Relaxed structures from a DFT study of the etch step (*O)3SiF + H2O(g) + H2O(g) → (*O)2SiF(OH) + *OH + H2O(g) (H2O breaking the Si-O back bond, with a second H2O as the proton's relay) on α-cristobalite SiO2(101) with 4.9 single silanols per nm²

They can include metastable forms, forms that only their symmetry keeps from distorting, and reference structures, such as a clean host or a free molecule. Many lattices were held, and may come from another functional. Learned potentials proposed many of the starting structures, and made any amorphous part.

A slab (1 F, 17 H, 64 O and 32 Si atoms), relaxed in r2SCAN+rVV10 with the first 40 atoms held:
114
Lattice="12.8567 0 0 -2.0524 12.6918 0 0 0 25" pbc="T T F"
H 7.08 2.814 6
H 3.353 5.987 6
H -0.375 9.16 6
H 8.755 12.333 6
H 1.73 0.184 6.474
H 10.859 3.357 6.474
H 7.132 6.53 6.474
H 3.405 9.703 6.474
O 5.86 1.102 7.332
O 2.133 4.275 7.332
O 11.262 7.448 7.332
O 7.535 10.621 7.332
Si 6.589 2.542 7.355
Si 2.862 5.715 7.355
Si -0.866 8.888 7.355
Si 8.264 12.061 7.355
Si 2.254 0.295 7.843
O 9.267 0.518 7.774
Si 11.383 3.467 7.843
O 5.539 3.691 7.774
Si 7.656 6.64 7.843
O 1.812 6.864 7.774
Si 3.929 9.813 7.843
O 10.941 10.037 7.774
O 0 2.816 7.898
O 9.129 5.989 7.898
O 5.402 9.162 7.898
O 1.675 12.335 7.898
Si 5.232 0.017 8.345
O 2.383 1.84 8.29
Si 1.505 3.19 8.345
O 11.512 5.013 8.29
Si 10.634 6.363 8.345
O 7.785 8.186 8.29
Si 6.907 9.536 8.345
O 4.058 11.358 8.29
O 7.806 2.577 8.414
O 4.078 5.75 8.414
O 0.351 8.923 8.414
O 9.481 12.096 8.414
Si 9.104 1.718 8.857
O 10.407 2.674 8.863
Si 5.378 4.891 8.857
O 6.68 5.846 8.863
Si 1.649 8.065 8.855
O 2.956 9.027 8.877
Si 10.782 11.239 8.853
O -0.769 12.192 8.865
O 5.263 0.659 9.824
O 1.523 3.84 9.818
O 10.65 7.007 9.824
O 6.906 10.156 9.831
O 8.908 1.14 10.352
O 5.18 4.311 10.353
O 1.441 7.504 10.354
O 10.606 10.673 10.355
O 0.012 2.196 11.208
Si 0.82 3.6 11.245
O 9.114 5.417 11.244
O 5.629 8.297 11.208
H 4.186 10.653 11.236
Si 4.588 0.464 11.271
Si 9.961 6.8 11.265
Si 6.246 9.8 11.259
O 1.935 11.647 11.316
O 3.42 1.559 11.517
O -0.184 4.822 11.561
O 8.986 8.044 11.587
O 5.045 10.84 11.636
Si 9.38 1.405 11.88
Si 5.639 4.43 11.905
Si 1.929 7.682 11.89
Si 11.077 10.921 11.888
O 7.131 3.846 12.115
O 3.408 7.071 12.073
O -0.287 10.346 12.127
O 10.832 0.758 12.153
O 9.558 2.988 12.172
O -1.68 12.49 12.248
O 2.054 9.245 12.298
O 5.697 0.725 12.401
Si 12.376 1.163 12.367
O 1.975 3.602 12.381
Si 8.659 4.318 12.354
O 5.725 5.963 12.396
O 11.123 6.79 12.394
Si 4.961 7.378 12.383
O 7.392 9.99 12.381
Si 1.266 10.65 12.424
Si 3.258 2.668 12.702
Si -0.413 5.916 12.736
Si 8.737 9.156 12.744
O 4.583 3.588 12.793
O 0.87 6.902 12.833
O 10.015 10.149 12.835
O 8.316 0.707 12.868
Si 6.854 0.489 13.497
H 4.857 10.989 13.746
O -0.237 1.87 13.816
O 8.867 4.964 13.833
O 5.097 8.156 13.8
O 1.46 11.329 13.891
O 2.872 1.934 14.104
O -0.757 5.168 14.139
H 0.67 1.807 14.155
H 9.762 4.901 14.194
H 5.978 8.21 14.194
O 8.393 8.438 14.162
H 3.259 1.071 14.296
H -0.403 4.28 14.273
H 2.358 11.299 14.256
O 4.584 11.763 14.257
H 8.817 7.597 14.364
F 6.624 1.58 14.612

A slab (1 F, 17 H, 64 O and 32 Si atoms), relaxed in r2SCAN+rVV10 with the first 40 atoms held:
114
Lattice="12.8567 0 0 -2.0524 12.6918 0 0 0 25" pbc="T T F"
H 7.08 2.814 6
H 3.353 5.987 6
H -0.375 9.16 6
H 8.755 12.333 6
H 1.73 0.184 6.474
H 10.859 3.357 6.474
H 7.132 6.53 6.474
H 3.405 9.703 6.474
O 5.86 1.102 7.332
O 2.133 4.275 7.332
O 11.262 7.448 7.332
O 7.535 10.621 7.332
Si 6.589 2.542 7.355
Si 2.862 5.715 7.355
Si -0.866 8.888 7.355
Si 8.264 12.061 7.355
Si 2.254 0.295 7.843
O 9.267 0.518 7.774
Si 11.383 3.467 7.843
O 5.539 3.691 7.774
Si 7.656 6.64 7.843
O 1.812 6.864 7.774
Si 3.929 9.813 7.843
O 10.941 10.037 7.774
O 0 2.816 7.898
O 9.129 5.989 7.898
O 5.402 9.162 7.898
O 1.675 12.335 7.898
Si 5.232 0.017 8.345
O 2.383 1.84 8.29
Si 1.505 3.19 8.345
O 11.512 5.013 8.29
Si 10.634 6.363 8.345
O 7.785 8.186 8.29
Si 6.907 9.536 8.345
O 4.058 11.358 8.29
O 7.806 2.577 8.414
O 4.078 5.75 8.414
O 0.351 8.923 8.414
O 9.481 12.096 8.414
Si 9.104 1.718 8.855
O 10.407 2.671 8.867
Si 5.377 4.893 8.855
O 6.679 5.847 8.865
Si 1.647 8.066 8.851
O 2.956 9.016 8.866
Si 10.785 11.239 8.853
O -0.771 12.196 8.862
O 5.293 0.645 9.832
O 1.529 3.849 9.813
O 10.634 7.014 9.822
O 6.96 10.139 9.838
O 1.406 7.506 10.344
O 8.891 1.123 10.352
O 5.168 4.323 10.353
O 10.623 10.68 10.357
H 5.289 11.83 10.942
O -0.015 2.234 11.192
Si 0.811 3.627 11.234
Si 4.573 0.47 11.265
O 9.073 5.467 11.258
Si 9.943 6.835 11.269
O 5.51 8.458 11.31
Si 6.274 9.886 11.278
O 1.835 11.699 11.296
O 3.458 1.626 11.486
O -0.185 4.855 11.537
O 5.161 11.055 11.503
O 8.987 8.093 11.593
Si 9.37 1.447 11.877
Si 5.613 4.485 11.904
Si 1.887 7.696 11.877
Si -1.773 10.957 11.888
O 3.351 7.037 12.05
O 9.529 3.034 12.119
O 7.096 3.889 12.131
O 10.817 0.8 12.162
O -0.298 10.366 12.17
O -1.676 12.536 12.212
O 2.035 9.253 12.283
O 5.682 0.699 12.408
Si 12.369 1.197 12.354
O 1.956 3.617 12.379
Si 8.627 4.356 12.356
O 5.697 6.036 12.355
O 11.108 6.798 12.389
Si 4.881 7.427 12.385
O 7.396 9.968 12.434
Si 1.265 10.668 12.416
Si 3.257 2.705 12.689
Si -0.432 5.927 12.731
O 4.553 3.666 12.81
O 0.84 6.927 12.841
Si 8.779 9.183 12.787
O 10.008 10.23 12.839
O 8.294 0.772 12.87
Si 6.841 0.523 13.512
O -0.238 1.904 13.803
O 5.047 8.186 13.817
O 8.805 4.952 13.853
H 5.008 11.032 13.871
O 1.513 11.341 13.882
H 0.671 1.842 14.138
O 2.885 1.94 14.078
O -0.76 5.152 14.121
H 3.258 1.065 14.245
H -0.478 4.232 14.204
H 9.707 5.085 14.173
O 8.719 8.493 14.244
H 2.424 11.312 14.213
O 4.622 11.806 14.298
H 8.14 7.735 14.367
F 6.576 1.627 14.606
H 4.688 7.774 14.606

A slab (1 F, 17 H, 64 O and 32 Si atoms), relaxed in r2SCAN+rVV10 with the first 40 atoms held:
114
Lattice="12.8567 0 0 -2.0524 12.6918 0 0 0 25" pbc="T T F"
H 7.08 2.814 6
H 3.353 5.987 6
H -0.375 9.16 6
H 8.755 12.333 6
H 1.73 0.184 6.474
H 10.859 3.357 6.474
H 7.132 6.53 6.474
H 3.405 9.703 6.474
O 5.86 1.102 7.332
O 2.133 4.275 7.332
O 11.262 7.448 7.332
O 7.535 10.621 7.332
Si 6.589 2.542 7.355
Si 2.862 5.715 7.355
Si -0.866 8.888 7.355
Si 8.264 12.061 7.355
Si 2.254 0.295 7.843
O 9.267 0.518 7.774
Si 11.383 3.467 7.843
O 5.539 3.691 7.774
Si 7.656 6.64 7.843
O 1.812 6.864 7.774
Si 3.929 9.813 7.843
O 10.941 10.037 7.774
O 0 2.816 7.898
O 9.129 5.989 7.898
O 5.402 9.162 7.898
O 1.675 12.335 7.898
Si 5.232 0.017 8.345
O 2.383 1.84 8.29
Si 1.505 3.19 8.345
O 11.512 5.013 8.29
Si 10.634 6.363 8.345
O 7.785 8.186 8.29
Si 6.907 9.536 8.345
O 4.058 11.358 8.29
O 7.806 2.577 8.414
O 4.078 5.75 8.414
O 0.351 8.923 8.414
O 9.481 12.096 8.414
Si 5.381 4.894 8.85
Si 9.102 1.717 8.856
O 10.408 2.67 8.864
O 6.683 5.846 8.864
Si 1.651 8.067 8.854
O 2.956 9.018 8.867
Si 10.78 11.24 8.853
O -0.771 12.192 8.867
O 5.254 0.669 9.819
O 1.531 3.806 9.838
O 10.673 7.012 9.819
O 6.91 10.177 9.823
O 5.198 4.312 10.348
O 8.89 1.154 10.359
O 1.438 7.515 10.358
O 10.584 10.686 10.359
O 0.006 2.155 11.225
O 9.152 5.401 11.222
O 5.664 8.326 11.219
Si 4.57 0.461 11.252
Si 0.827 3.553 11.262
Si 9.991 6.788 11.258
Si 6.263 9.841 11.261
O 1.844 11.687 11.323
O 3.421 1.589 11.492
O -0.168 4.779 11.583
O 9.004 8.014 11.589
O 5.086 10.9 11.579
Si 9.374 1.415 11.879
Si 5.674 4.466 11.888
Si 1.944 7.686 11.889
Si 11.069 10.889 11.891
O 3.428 7.078 12.049
O 10.808 0.722 12.142
O 7.156 3.86 12.12
O -0.299 10.304 12.096
O 9.59 2.992 12.177
Si 8.69 4.323 12.345
O 2.038 9.238 12.336
O -1.69 12.456 12.3
O 5.668 0.752 12.391
Si 12.35 1.123 12.372
O 1.961 3.525 12.428
O 5.76 5.994 12.37
O 11.155 6.771 12.385
Si 4.977 7.407 12.368
O 7.432 9.969 12.381
Si 1.25 10.636 12.41
H 4.86 10.931 12.527
Si 3.316 2.68 12.686
Si -0.386 5.897 12.737
O 4.605 3.643 12.787
O 0.904 6.87 12.83
Si 8.751 9.116 12.752
O 8.297 0.786 12.907
O 10.032 10.106 12.852
Si 6.823 0.565 13.483
O 12.546 1.843 13.828
O 8.902 4.986 13.819
O 5.072 8.143 13.81
O 1.519 11.257 13.901
O 3.145 1.869 14.105
O -0.74 5.16 14.148
O 4.672 11.768 14.138
H 1.162 12.139 14.068
H 9.808 4.953 14.16
H 5.953 8.315 14.166
O 8.421 8.382 14.165
H 0.543 1.704 14.253
H -0.425 4.254 14.257
H 8.736 7.479 14.289
H 3.791 11.477 14.416
F 6.537 1.644 14.608
H 3.791 2.091 14.784

A slab (1 F, 17 H, 64 O and 32 Si atoms), relaxed in r2SCAN+rVV10 with the first 40 atoms held:
114
Lattice="12.8567 0 0 -2.0524 12.6918 0 0 0 25" pbc="T T F"
H 7.08 2.814 6
H 3.353 5.987 6
H -0.375 9.16 6
H 8.755 12.333 6
H 1.73 0.184 6.474
H 10.859 3.357 6.474
H 7.132 6.53 6.474
H 3.405 9.703 6.474
O 5.86 1.102 7.332
O 2.133 4.275 7.332
O 11.262 7.448 7.332
O 7.535 10.621 7.332
Si 6.589 2.542 7.355
Si 2.862 5.715 7.355
Si -0.866 8.888 7.355
Si 8.264 12.061 7.355
Si 2.254 0.294 7.843
O 9.266 0.518 7.774
Si 11.383 3.467 7.843
O 5.539 3.691 7.774
Si 7.656 6.64 7.843
O 1.812 6.864 7.774
Si 3.929 9.813 7.843
O 10.942 10.037 7.774
O 0 2.816 7.898
O 9.129 5.989 7.898
O 5.402 9.162 7.898
O 1.675 12.335 7.898
Si 5.232 0.017 8.345
O 2.383 1.84 8.29
Si 1.505 3.19 8.345
O 11.512 5.013 8.29
Si 10.634 6.363 8.345
O 7.785 8.186 8.29
Si 6.907 9.536 8.345
O 4.058 11.358 8.29
O 7.806 2.577 8.414
O 4.078 5.75 8.414
O 0.351 8.923 8.414
O 9.48 12.096 8.414
Si 9.105 1.718 8.852
O 10.407 2.675 8.864
Si 5.379 4.891 8.856
O 6.681 5.845 8.865
Si 1.652 8.067 8.853
O 2.957 9.019 8.867
Si 10.781 11.239 8.851
O -0.772 12.193 8.867
O 5.26 0.662 9.826
O 1.521 3.841 9.819
O 10.65 7.011 9.823
O 6.909 10.171 9.826
O 8.922 1.138 10.351
O 5.186 4.306 10.353
O 1.449 7.514 10.359
O 10.59 10.668 10.351
O 0.012 2.214 11.23
Si 0.823 3.617 11.25
O 5.651 8.315 11.224
Si 6.229 9.838 11.247
Si 4.557 0.457 11.253
O 9.094 5.452 11.255
Si 9.958 6.822 11.264
O 1.813 11.689 11.302
O 3.432 1.601 11.491
O 5.027 10.89 11.502
O -0.18 4.841 11.562
O 8.992 8.073 11.585
Si 9.4 1.437 11.865
Si 5.645 4.437 11.903
Si 1.937 7.707 11.892
Si 11.059 10.918 11.88
O 9.582 3.021 12.126
O 7.135 3.846 12.129
O 3.416 7.101 12.095
O -0.324 10.31 12.133
O 10.835 0.774 12.182
O -1.676 12.49 12.223
O 2.039 9.266 12.313
O 5.647 0.682 12.424
Si 12.388 1.164 12.377
O 1.979 3.626 12.386
Si 8.663 4.332 12.351
O 5.729 5.97 12.381
O 11.121 6.807 12.394
Si 4.976 7.394 12.382
O 7.376 10.004 12.387
Si 1.225 10.655 12.407
H 4.65 10.848 12.394
Si 3.263 2.686 12.691
Si -0.41 5.941 12.731
Si 8.72 9.177 12.741
O 4.59 3.602 12.804
O 0.877 6.919 12.834
O 9.991 10.177 12.845
O 8.314 0.788 12.872
Si 6.849 0.561 13.468
O -0.209 1.835 13.84
O 8.885 4.936 13.844
O 5.142 8.14 13.818
O 1.413 11.343 13.879
H 0.713 1.804 14.141
O 2.879 1.924 14.082
O -0.766 5.202 14.139
O 4.613 11.76 14.122
H 3.229 1.036 14.224
H 9.799 4.918 14.163
H 6.046 8.183 14.16
O 8.37 8.461 14.162
H -0.354 4.348 14.316
H 2.269 11.192 14.299
H 8.863 7.673 14.413
F 6.616 1.631 14.604
H 5.342 11.373 14.616

A slab (1 F, 17 H, 64 O and 32 Si atoms), relaxed in r2SCAN+rVV10 with the first 40 atoms held:
114
Lattice="12.8567 0 0 -2.0524 12.6918 0 0 0 25" pbc="T T F"
H 7.08 2.814 6
H 3.353 5.987 6
H -0.375 9.16 6
H 8.755 12.333 6
H 1.73 0.184 6.474
H 10.859 3.357 6.474
H 7.132 6.53 6.474
H 3.405 9.703 6.474
O 5.86 1.102 7.332
O 2.133 4.275 7.332
O 11.262 7.448 7.332
O 7.535 10.621 7.332
Si 6.589 2.542 7.355
Si 2.862 5.715 7.355
Si -0.866 8.888 7.355
Si 8.264 12.061 7.355
Si 2.254 0.295 7.843
O 9.267 0.518 7.774
Si 11.383 3.467 7.843
O 5.539 3.691 7.774
Si 7.656 6.64 7.843
O 1.812 6.864 7.774
Si 3.929 9.813 7.843
O 10.941 10.037 7.774
O 0 2.816 7.898
O 9.129 5.989 7.898
O 5.402 9.162 7.898
O 1.675 12.335 7.898
Si 5.232 0.017 8.345
O 2.383 1.84 8.29
Si 1.505 3.19 8.345
O 11.512 5.013 8.29
Si 10.634 6.363 8.345
O 7.785 8.186 8.29
Si 6.907 9.536 8.345
O 4.058 11.358 8.29
O 7.806 2.577 8.414
O 4.078 5.75 8.414
O 0.351 8.923 8.414
O 9.481 12.096 8.414
O 10.41 2.671 8.85
Si 9.108 1.717 8.855
Si 5.376 4.891 8.857
O 6.677 5.847 8.861
Si 1.646 8.061 8.851
O 2.955 9.014 8.871
Si 10.772 11.24 8.853
O -0.769 12.181 8.866
O 1.588 3.884 9.793
O 10.717 7.049 9.799
O 6.889 10.156 9.841
O 5.267 0.555 9.88
O 1.419 7.456 10.334
O 8.97 1.161 10.367
O 5.178 4.319 10.359
O 10.472 10.726 10.355
O 0.244 2.15 11.178
Si 0.96 3.597 11.24
O 8.978 5.666 11.176
Si 10.004 6.905 11.227
O 5.584 8.334 11.228
O 1.652 11.576 11.216
Si 4.562 0.257 11.302
Si 6.252 9.813 11.277
O 9.151 8.227 11.543
O 3.597 1.505 11.639
O -0.12 4.74 11.588
O 9.787 3.288 11.744
O 5.116 10.893 11.679
Si 9.556 1.683 11.794
Si 5.712 4.439 11.887
Si 1.877 7.642 11.874
Si 10.986 10.922 11.876
O 7.225 3.911 12.02
O -0.465 10.149 11.99
O 10.954 0.934 12.118
O 3.376 7.074 12.067
Si 8.739 4.435 12.203
O 2.151 3.628 12.339
O 1.91 9.194 12.288
Si 1.049 10.558 12.341
O -1.616 12.469 12.261
Si 12.524 1.191 12.353
O 5.726 5.979 12.384
O 11.137 6.724 12.368
Si 4.926 7.369 12.357
O 7.371 9.932 12.431
O 5.637 0.103 12.534
Si 3.394 2.671 12.742
Si -0.411 5.844 12.732
O 4.736 3.564 12.838
O 0.871 6.824 12.842
Si 8.759 9.186 12.78
O 9.924 10.294 12.925
O 8.497 1.47 12.977
Si 4.505 11.559 13.009
H 8.557 0.716 13.57
O 9.001 4.933 13.73
O -0.077 1.921 13.791
O 5.035 8.124 13.813
O 1.084 11.271 13.804
O 3.654 10.555 13.949
H 9.915 4.874 14.045
F 5.683 11.997 13.988
H 0.836 1.882 14.122
O -0.79 5.098 14.13
O 8.451 8.352 14.139
H 4.021 9.654 14.056
O 2.95 1.99 14.158
H -0.453 4.2 14.249
H 5.919 8.165 14.205
H 3.226 1.075 14.3
H 8.904 7.515 14.29
H 1.911 11.048 14.264
